Relaxed structures from a DFT study of tricarbonyl(1,3-cyclohexadiene)ruthenium adsorbed on bare Co(0001)

They can include metastable forms and reference structures, such as a clean host or a free molecule. Learned potentials proposed many of the starting structures, and made any amorphous part.

A slab (C9Co64H8O3Ru, net moment 114.4 μB), relaxed in r2SCAN+rVV10 with the first 32 atoms held:
85
Lattice="9.8533 0 0 -4.9267 8.5332 0 0 0 27" pbc="T T F"
Co 0 1.422 5
Co 2.463 1.422 5
Co 4.927 1.422 5
Co 7.39 1.422 5
Co -1.232 3.555 5
Co 1.232 3.555 5
Co 3.695 3.555 5
Co 6.158 3.555 5
Co -2.463 5.689 5
Co 0 5.689 5
Co 2.463 5.689 5
Co 4.927 5.689 5
Co -3.695 7.822 5
Co -1.232 7.822 5
Co 1.232 7.822 5
Co 3.695 7.822 5
Co 1.232 0.711 7.001
Co 3.695 0.711 7.001
Co 6.158 0.711 7.001
Co 8.622 0.711 7.001
Co 0 2.844 7.001
Co 2.463 2.844 7.001
Co 4.927 2.844 7.001
Co 7.39 2.844 7.001
Co -1.232 4.978 7.001
Co 1.232 4.978 7.001
Co 3.695 4.978 7.001
Co 6.158 4.978 7.001
Co -2.463 7.111 7.001
Co 0 7.111 7.001
Co 2.463 7.111 7.001
Co 4.927 7.111 7.001
Co 2.417 1.444 9.034
Co 4.885 1.46 9.043
Co -2.517 5.723 9.01
Co 2.429 5.695 9.043
Co -1.26 7.835 9.041
Co 1.189 7.834 9.046
Co -3.738 7.858 9.045
Co 7.362 1.441 9.059
Co -0.048 1.469 9.115
Co -1.28 3.562 9.078
Co 1.161 3.578 9.075
Co 3.659 3.567 9.052
Co 6.123 3.581 9.117
Co -0.033 5.719 9.063
Co 4.908 5.701 9.059
Co 3.665 7.856 9.053
Co 3.644 0.711 10.948
Co 6.097 0.707 10.921
Co 2.384 2.873 10.947
Co -1.314 5.049 10.914
Co 3.688 4.998 10.944
Co -2.501 7.146 10.948
Co 2.47 7.124 10.93
Co 1.229 0.747 10.977
Co 8.603 0.686 11.043
Co 4.831 2.831 11.035
Co 1.253 5.003 11.036
Co 4.93 7.099 10.963
Co 7.314 2.777 11.113
Co 6.173 4.986 11.15
Co -0.002 7.167 11.064
Co -0.069 2.887 11.202
C 6.088 3.63 12.521
C -0.37 5.247 12.497
C 8.584 2.098 12.583
O 0.535 6.031 12.844
O 5.173 3.107 13.15
O 8.659 1.043 13.2
Ru -1.751 4.017 13.217
H -2.766 6.401 14.51
H 0.109 2.637 14.842
C -2.131 5.572 14.812
C -0.543 3.496 14.976
H -0.358 6.758 14.982
H 6.002 4.231 15.119
C 7.078 4.344 15.113
H 1.034 4.93 15.058
C 7.929 3.214 15.218
H 7.534 2.211 15.325
C -0.839 5.931 15.503
C 0.1 4.719 15.58
H -1.086 6.298 16.507
H 0.369 4.492 16.619

A slab (C9Co64H8O3Ru, net moment 114.4 μB), relaxed in r2SCAN+rVV10 with the first 32 atoms held:
85
Lattice="9.8533 0 0 -4.9267 8.5332 0 0 0 27" pbc="T T F"
Co 0 1.422 5
Co 2.463 1.422 5
Co 4.927 1.422 5
Co 7.39 1.422 5
Co -1.232 3.555 5
Co 1.232 3.555 5
Co 3.695 3.555 5
Co 6.158 3.555 5
Co -2.463 5.689 5
Co 0 5.689 5
Co 2.463 5.689 5
Co 4.927 5.689 5
Co -3.695 7.822 5
Co -1.232 7.822 5
Co 1.232 7.822 5
Co 3.695 7.822 5
Co 1.232 0.711 7.001
Co 3.695 0.711 7.001
Co 6.158 0.711 7.001
Co 8.622 0.711 7.001
Co 0 2.844 7.001
Co 2.463 2.844 7.001
Co 4.927 2.844 7.001
Co 7.39 2.844 7.001
Co -1.232 4.978 7.001
Co 1.232 4.978 7.001
Co 3.695 4.978 7.001
Co 6.158 4.978 7.001
Co -2.463 7.111 7.001
Co 0 7.111 7.001
Co 2.463 7.111 7.001
Co 4.927 7.111 7.001
Co 2.434 1.435 9.041
Co 4.884 1.435 9.046
Co -0.043 1.459 9.045
Co 1.185 3.578 9.034
Co 3.653 3.594 9.042
Co 1.197 7.829 9.043
Co -3.749 7.858 9.009
Co 7.359 1.458 9.053
Co -1.28 3.603 9.116
Co 6.13 3.575 9.06
Co -2.512 5.695 9.078
Co -0.071 5.712 9.075
Co 2.427 5.701 9.052
Co 4.891 5.715 9.117
Co 3.676 7.835 9.059
Co -1.265 7.853 9.063
Co 1.193 0.747 10.948
Co 6.165 0.725 10.93
Co 2.412 2.845 10.948
Co 4.865 2.841 10.921
Co 1.151 5.008 10.947
Co 2.456 7.132 10.944
Co -2.547 7.183 10.913
Co 8.624 0.7 10.963
Co 7.372 2.821 11.045
Co -0.003 2.881 10.977
Co 3.599 4.964 11.034
Co 0.021 7.138 11.036
Co 3.693 0.769 11.064
Co 6.083 4.911 11.114
Co -1.301 5.022 11.202
Co 4.94 7.12 11.15
C 4.853 5.766 12.521
C -1.606 7.386 12.495
C 7.351 4.235 12.586
O -0.7 8.169 12.842
O 3.936 5.242 13.148
O 7.432 3.181 13.204
Ru -2.986 6.156 13.216
H -4.06 8.515 14.502
H -1.087 4.83 14.84
C -3.402 7.705 14.805
H 3.274 0.396 14.946
C -1.761 5.671 14.974
H 4.767 6.322 15.129
C 5.84 6.463 15.117
H -0.215 7.14 15.072
C 6.719 5.354 15.22
H 6.349 4.343 15.333
C -2.116 8.103 15.485
C -1.153 6.911 15.58
H -2.366 8.485 16.482
H -0.896 6.694 16.624

A slab (C9Co64H8O3Ru, net moment 114.8 μB), relaxed in r2SCAN+rVV10 with the first 32 atoms held:
85
Lattice="9.8533 0 0 -4.9267 8.5332 0 0 0 27" pbc="T T F"
Co 0 1.422 5
Co 2.463 1.422 5
Co 4.927 1.422 5
Co 7.39 1.422 5
Co -1.232 3.555 5
Co 1.232 3.555 5
Co 3.695 3.555 5
Co 6.158 3.555 5
Co -2.463 5.689 5
Co 0 5.689 5
Co 2.463 5.689 5
Co 4.927 5.689 5
Co -3.695 7.822 5
Co -1.232 7.822 5
Co 1.232 7.822 5
Co 3.695 7.822 5
Co 1.232 0.711 7.001
Co 3.695 0.711 7.001
Co 6.158 0.711 7.001
Co 8.622 0.711 7.001
Co 0 2.844 7.001
Co 2.463 2.844 7.001
Co 4.927 2.844 7.001
Co 7.39 2.844 7.001
Co -1.232 4.978 7.001
Co 1.232 4.978 7.001
Co 3.695 4.978 7.001
Co 6.158 4.978 7.001
Co -2.463 7.111 7.001
Co 0 7.111 7.001
Co 2.463 7.111 7.001
Co 4.927 7.111 7.001
Co -0.027 1.437 9.034
Co 2.422 1.429 9.044
Co -1.277 3.562 9.045
Co 1.203 3.587 9.043
Co 3.66 3.555 9.007
Co -0.021 5.708 9.047
Co 1.213 7.849 9.045
Co 7.366 1.445 9.054
Co 4.892 1.461 9.063
Co 6.121 3.57 9.121
Co -2.498 5.715 9.062
Co 2.422 5.706 9.067
Co 4.915 5.707 9.077
Co -3.741 7.821 9.115
Co -1.276 7.84 9.053
Co 3.679 7.809 9.077
Co 6.12 0.745 10.948
Co 8.612 0.677 10.949
Co 2.431 2.847 10.945
Co 0.001 2.851 10.949
Co 3.655 4.923 10.915
Co -1.22 4.978 10.925
Co -0.041 7.16 10.932
Co 1.177 0.742 10.978
Co 3.68 0.769 10.967
Co 7.426 2.82 11.039
Co -2.455 7.152 11.044
Co 2.406 7.165 11.04
Co 1.16 4.999 11.066
Co 6.228 4.993 11.106
Co 4.887 2.904 11.16
Co 4.901 7.08 11.204
C 6.102 3.488 12.53
C 3.013 5.634 12.5
C -3.674 6.442 12.586
O 1.883 6.026 12.852
O 7.022 2.967 13.155
Ru 4.771 5.058 13.22
O -2.79 7.038 13.191
H 3.319 2.919 14.517
C 3.665 3.906 14.812
H 4.912 7.381 14.832
H 1.713 4.771 14.931
C 4.547 6.367 14.971
H 5.723 3.191 15.149
C 5.044 4.034 15.129
H 2.489 6.928 15.088
C 5.533 5.361 15.222
H 6.589 5.573 15.335
C 2.653 4.8 15.482
C 3.174 6.24 15.585
H 2.441 4.387 16.476
H 3.235 6.563 16.631

A slab (C9Co64H8O3Ru, net moment 115.2 μB), relaxed in r2SCAN+rVV10 with the first 32 atoms held:
85
Lattice="9.8533 0 0 -4.9267 8.5332 0 0 0 27" pbc="T T F"
Co 0 1.422 5
Co 2.463 1.422 5
Co 4.927 1.422 5
Co 7.39 1.422 5
Co -1.232 3.555 5
Co 1.232 3.555 5
Co 3.695 3.555 5
Co 6.158 3.555 5
Co -2.463 5.689 5
Co 0 5.689 5
Co 2.463 5.689 5
Co 4.927 5.689 5
Co -3.695 7.822 5
Co -1.232 7.822 5
Co 1.232 7.822 5
Co 3.695 7.822 5
Co 1.232 0.711 7.001
Co 3.695 0.711 7.001
Co 6.158 0.711 7.001
Co 8.622 0.711 7.001
Co 0 2.844 7.001
Co 2.463 2.844 7.001
Co 4.927 2.844 7.001
Co 7.39 2.844 7.001
Co -1.232 4.978 7.001
Co 1.232 4.978 7.001
Co 3.695 4.978 7.001
Co 6.158 4.978 7.001
Co -2.463 7.111 7.001
Co 0 7.111 7.001
Co 2.463 7.111 7.001
Co 4.927 7.111 7.001
Co 4.884 1.448 9.044
Co 3.657 3.583 9.038
Co 4.897 5.705 9.049
Co -1.269 7.848 9.039
Co 3.648 7.853 9.047
Co 2.414 1.441 9.061
Co -0.027 1.452 9.08
Co 7.351 1.467 9.082
Co -1.279 3.577 9.123
Co 1.189 3.58 9.055
Co 6.14 3.573 9.098
Co -2.5 5.697 9.073
Co -0.051 5.704 9.076
Co 2.411 5.717 9.053
Co -3.738 7.858 9.058
Co 1.189 7.852 9.052
Co -2.473 7.149 10.944
Co 4.872 7.125 10.943
Co 3.679 0.724 10.966
Co 6.13 0.744 10.984
Co 8.56 0.73 10.972
Co 4.882 2.836 10.968
Co 0.035 2.865 11.048
Co 2.459 2.864 10.95
Co 1.184 4.991 10.992
Co 3.634 4.994 10.956
Co 6.08 5.018 11.02
Co -0.032 7.129 10.969
Co 2.413 7.139 10.976
Co 1.231 0.689 11.059
Co -1.263 5.015 11.108
Co 7.367 2.874 11.188
C -2.539 4.4 12.546
C 0.159 1.973 12.644
O 0.665 0.978 13.124
O 6.335 4.927 13.085
Ru -0.857 3.587 13.455
H 1.758 4.912 13.579
H -0.287 6.444 13.698
C 0.915 4.691 14.229
C -0.215 5.545 14.302
C 7.9 2.33 14.352
H 1.547 2.716 14.777
O 7.259 1.628 14.992
C 0.79 3.473 14.961
H -2.237 5.573 15.011
C -1.287 5.056 15.098
C 0.208 3.479 16.354
C -1.002 4.42 16.437
H -0.071 2.461 16.63
H -1.888 3.885 16.781
H 0.991 3.786 17.058
H -0.824 5.219 17.166

A slab (C9Co64H8O3Ru, net moment 101.8 μB), relaxed in rev-vdW-DF2 with the first 32 atoms held:
85
Lattice="9.8918 0 0 -4.9459 8.5665 0 0 0 27.1053" pbc="T T F"
Co 0 1.428 5.019
Co 2.473 1.428 5.019
Co 4.946 1.428 5.019
Co 7.419 1.428 5.019
Co -1.237 3.569 5.019
Co 1.237 3.569 5.019
Co 3.709 3.569 5.019
Co 6.182 3.569 5.019
Co -2.473 5.711 5.019
Co 0 5.711 5.019
Co 2.473 5.711 5.019
Co 4.946 5.711 5.019
Co -3.709 7.853 5.019
Co -1.237 7.853 5.019
Co 1.237 7.853 5.019
Co 3.709 7.853 5.019
Co 1.237 0.714 7.028
Co 3.709 0.714 7.028
Co 6.182 0.714 7.028
Co 8.656 0.714 7.028
Co 0 2.855 7.028
Co 2.473 2.855 7.028
Co 4.946 2.855 7.028
Co 7.419 2.855 7.028
Co -1.237 4.997 7.028
Co 1.237 4.997 7.028
Co 3.709 4.997 7.028
Co 6.182 4.997 7.028
Co -2.473 7.139 7.028
Co 0 7.139 7.028
Co 2.473 7.139 7.028
Co 4.946 7.139 7.028
Co 1.241 3.564 9.05
Co -3.706 7.837 9.046
Co -1.223 7.859 9.049
Co 0.007 1.426 9.053
Co 2.49 1.418 9.058
Co 4.948 1.418 9.053
Co 7.433 1.43 9.057
Co -1.237 3.579 9.094
Co 3.717 3.577 9.054
Co 6.201 3.566 9.069
Co -2.473 5.706 9.072
Co -0.006 5.696 9.059
Co 2.482 5.701 9.065
Co 4.954 5.703 9.09
Co 1.252 7.844 9.052
Co 3.733 7.834 9.079
Co 1.212 0.727 10.975
Co 6.205 0.697 10.974
Co 8.679 0.681 10.991
Co 3.739 0.753 11.046
Co 4.933 2.837 10.957
Co 7.432 2.796 11.046
Co 0.021 2.856 10.993
Co 2.454 2.855 10.972
Co 1.2 4.989 10.986
Co 3.655 4.973 11.044
Co 0.025 7.118 10.979
Co 2.466 7.141 10.991
Co -2.451 7.206 10.991
Co 6.168 4.937 11.126
Co -1.259 5.026 11.139
Co 4.975 7.138 11.133
C -2.369 4.293 12.53
C 4.951 5.752 12.492
C -1.984 7.835 12.679
O 3.56 0.241 13.119
O 7.585 3.202 13.121
O 3.972 5.259 13.09
Ru -2.989 6.195 13.258
H 5.149 7.927 14.715
H -0.672 5.462 14.768
C -1.595 6.009 14.984
C -3.834 7.366 14.956
H 2.347 0.54 15.218
C -2.774 5.227 15.211
H 4.939 5.46 15.224
C 5.907 5.962 15.196
H 7.119 4.137 15.254
H -0.625 7.91 15.254
C -1.436 7.327 15.711
C -2.752 8.127 15.691
H -1.119 7.111 16.748
H -3.11 8.328 16.717

A slab (C9Co64H8O3Ru, net moment 103.9 μB), relaxed in vdW-DF2 with the first 32 atoms held:
85
Lattice="10.2031 0 0 -5.1016 8.8362 0 0 0 27.9585" pbc="T T F"
Co 0 1.472 5.178
Co 2.55 1.472 5.178
Co 5.102 1.472 5.178
Co 7.652 1.472 5.178
Co -1.276 3.681 5.178
Co 1.276 3.681 5.178
Co 3.826 3.681 5.178
Co 6.377 3.681 5.178
Co -2.55 5.891 5.178
Co 0 5.891 5.178
Co 2.55 5.891 5.178
Co 5.102 5.891 5.178
Co -3.826 8.1 5.178
Co -1.276 8.1 5.178
Co 1.276 8.1 5.178
Co 3.826 8.1 5.178
Co 1.276 0.736 7.249
Co 3.826 0.736 7.249
Co 6.377 0.736 7.249
Co 8.928 0.736 7.249
Co 0 2.945 7.249
Co 2.55 2.945 7.249
Co 5.102 2.945 7.249
Co 7.652 2.945 7.249
Co -1.276 5.155 7.249
Co 1.276 5.155 7.249
Co 3.826 5.155 7.249
Co 6.377 5.155 7.249
Co -2.55 7.363 7.249
Co 0 7.363 7.249
Co 2.55 7.363 7.249
Co 5.102 7.363 7.249
Co 0.007 1.467 9.336
Co 2.562 1.474 9.346
Co 5.111 1.462 9.338
Co 6.396 3.673 9.321
Co 5.104 5.895 9.32
Co 1.283 8.094 9.334
Co 3.839 8.102 9.345
Co 7.664 1.469 9.354
Co -1.273 3.7 9.376
Co 1.291 3.681 9.36
Co 3.834 3.68 9.352
Co -2.535 5.892 9.388
Co -0.009 5.866 9.36
Co 2.553 5.884 9.358
Co -3.798 8.082 9.374
Co -1.284 8.082 9.363
Co 1.275 0.746 11.328
Co 6.386 0.731 11.339
Co 8.937 0.733 11.344
Co 3.846 0.754 11.331
Co 0.011 2.912 11.321
Co 5.128 2.933 11.319
Co 7.631 2.937 11.345
Co 6.319 5.135 11.325
Co 0.03 7.348 11.313
Co 2.559 7.384 11.33
Co 5.098 7.354 11.339
Co 2.57 2.933 11.412
Co 1.307 5.158 11.413
Co 3.841 5.156 11.397
Co -2.541 7.396 11.511
Co -1.22 5.106 11.555
C 2.606 4.458 12.795
C -1.078 4.634 13.461
C -2.27 7.68 13.462
Ru -2.818 5.729 13.607
O 2.63 4.436 13.988
O -1.943 8.603 14.135
O -0.37 3.986 14.161
H 4.557 6.616 14.296
H 5.096 4.205 14.562
C 5.439 6.345 14.867
C 5.746 4.966 14.97
C 7.023 4.628 15.526
H -4.269 8.341 15.496
H 7.366 3.602 15.551
C -2.361 5.718 15.926
C 5.876 7.341 15.928
H -1.325 5.505 16.166
H -2.267 7.78 16.524
C -2.969 6.948 16.577
H 5.087 7.384 16.69
H -3.11 6.726 17.643

The free adsorbate (C9H8O3Ru), relaxed in rev-vdW-DF2:
21
C9H8O3Ru
Ru -1.128 0.045 0.374
C 1.381 -0.568 -1.348
C 1.611 0.868 -0.84
C 0.818 1.131 0.428
C 0.785 0.127 1.459
C 0.58 -1.198 0.994
C 0.439 -1.326 -0.432
H 2.339 -1.114 -1.411
H 0.966 -0.559 -2.367
H 2.683 1.039 -0.635
H 1.325 1.603 -1.607
H 0.807 2.171 0.765
H 0.803 0.36 2.524
H 0.434 -2.028 1.687
H 0.115 -2.303 -0.8
C -1.665 0.73 -1.331
O -1.907 1.139 -2.383
C -2.064 1.29 1.499
O -2.595 2.065 2.17
C -2.471 -1.315 0.577
O -3.255 -2.157 0.676

The free adsorbate (C9H8O3Ru), relaxed in vdW-DF2:
21
C9H8O3Ru
Ru -1.17 0.053 0.369
C 1.402 -0.576 -1.354
C 1.629 0.876 -0.843
C 0.852 1.138 0.449
C 0.809 0.12 1.465
C 0.602 -1.207 0.998
C 0.464 -1.351 -0.427
H 2.36 -1.108 -1.417
H 0.988 -0.568 -2.365
H 2.697 1.048 -0.658
H 1.328 1.602 -1.601
H 0.856 2.168 0.792
H 0.825 0.344 2.524
H 0.456 -2.027 1.689
H 0.154 -2.326 -0.789
C -1.718 0.754 -1.382
O -1.962 1.162 -2.435
C -2.114 1.333 1.525
O -2.622 2.118 2.203
C -2.534 -1.347 0.58
O -3.303 -2.204 0.677
